Relaxed structures from a DFT study of the etch step (*O)3HfF + HCl(g) → (*O)2HfClF···*OH (HCl adding across the Hf-O back bond; Hf in place of the reacting Si atom) on α-cristobalite SiO2(101) with 4.9 single silanols per nm²

They can include metastable forms, forms that only their symmetry keeps from distorting, and reference structures, such as a clean host or a free molecule. Many lattices were held, and may come from another functional. Learned potentials proposed many of the starting structures, and made any amorphous part.

A slab (1 Cl, 1 F, 16 H, 1 Hf, 63 O and 31 Si atoms), relaxed in r2SCAN+rVV10 with the first 40 atoms held:
113
Lattice="12.8567 0 0 -2.0524 12.6918 0 0 0 22.5" pbc="T T F"
H 7.08 2.814 6
H 3.353 5.987 6
H -0.375 9.16 6
H 8.755 12.333 6
H 1.73 0.184 6.474
H 10.859 3.357 6.474
H 7.132 6.53 6.474
H 3.405 9.703 6.474
O 5.86 1.102 7.332
O 2.133 4.275 7.332
O 11.262 7.448 7.332
O 7.535 10.621 7.332
Si 6.589 2.542 7.355
Si 2.862 5.715 7.355
Si -0.866 8.888 7.355
Si 8.264 12.061 7.355
Si 2.254 0.294 7.843
O 9.266 0.518 7.774
Si 11.383 3.467 7.843
O 5.539 3.691 7.774
Si 7.656 6.64 7.843
O 1.812 6.864 7.774
Si 3.929 9.813 7.843
O 10.942 10.037 7.774
O 0 2.816 7.898
O 9.129 5.989 7.898
O 5.402 9.162 7.898
O 1.675 12.335 7.898
Si 5.232 0.017 8.345
O 2.383 1.84 8.29
Si 1.505 3.19 8.345
O 11.512 5.013 8.29
Si 10.634 6.363 8.345
O 7.785 8.186 8.29
Si 6.907 9.536 8.345
O 4.058 11.358 8.29
O 7.806 2.577 8.414
O 4.078 5.75 8.414
O 0.351 8.923 8.414
O 9.48 12.096 8.414
Si 5.378 4.89 8.845
Si 9.107 1.717 8.859
O 10.409 2.672 8.864
O 6.673 5.856 8.864
Si 1.65 8.063 8.852
O 2.952 9.028 8.868
Si 10.779 11.238 8.85
O -0.772 12.191 8.864
O 1.567 3.891 9.795
O 10.651 7.045 9.808
O 6.877 10.166 9.841
O 5.262 0.6 9.853
O 5.208 4.241 10.31
O 1.469 7.474 10.342
O 10.566 10.66 10.34
O 8.937 1.118 10.358
H 5.088 11.771 10.9
O 0.225 2.199 11.208
Si 4.473 0.453 11.263
Si 0.926 3.654 11.251
O 9.148 5.485 11.252
Si 9.999 6.857 11.272
Si 6.309 9.942 11.333
O 1.647 11.721 11.253
O 5.453 8.583 11.412
O 3.472 1.702 11.492
O -0.129 4.827 11.583
O 9.032 8.103 11.62
O 5.325 11.247 11.681
Si 9.567 1.458 11.832
Si 5.748 4.465 11.82
Si 1.974 7.678 11.869
Si -1.745 10.876 11.851
O 11.024 0.789 11.994
O 9.715 3.055 12.01
O 7.222 3.846 12.035
O -0.317 10.142 12.033
O 5.845 6.046 12.114
O 3.438 7.04 12.087
O 2.101 9.256 12.222
O -1.512 12.442 12.171
Si 12.564 1.129 12.312
Si 8.747 4.32 12.308
Si 1.203 10.597 12.333
O 5.56 0.488 12.439
O 2.084 3.724 12.382
O 11.186 6.825 12.366
Si 4.988 7.375 12.408
O 7.465 10.011 12.436
Si 3.373 2.799 12.699
Si -0.368 5.946 12.736
O 4.712 3.696 12.795
O 0.918 6.929 12.838
Si 8.816 9.183 12.819
O 10.055 10.215 12.872
O 8.614 0.83 12.962
Hf 4.961 12.661 13.583
O -0.101 1.767 13.797
O 8.887 4.841 13.831
O 1.423 11.287 13.791
O 5.315 7.734 13.947
O 3.033 2.089 14.121
H 0.789 1.7 14.172
H 9.774 5.015 14.172
O -0.731 5.232 14.15
O 8.68 8.504 14.271
H 5.088 8.614 14.284
H -0.323 4.383 14.35
H 7.899 7.968 14.449
H 3.736 1.604 14.566
H 1.43 10.718 14.565
Cl 4.979 10.651 14.886
F 6.497 1.094 15.026
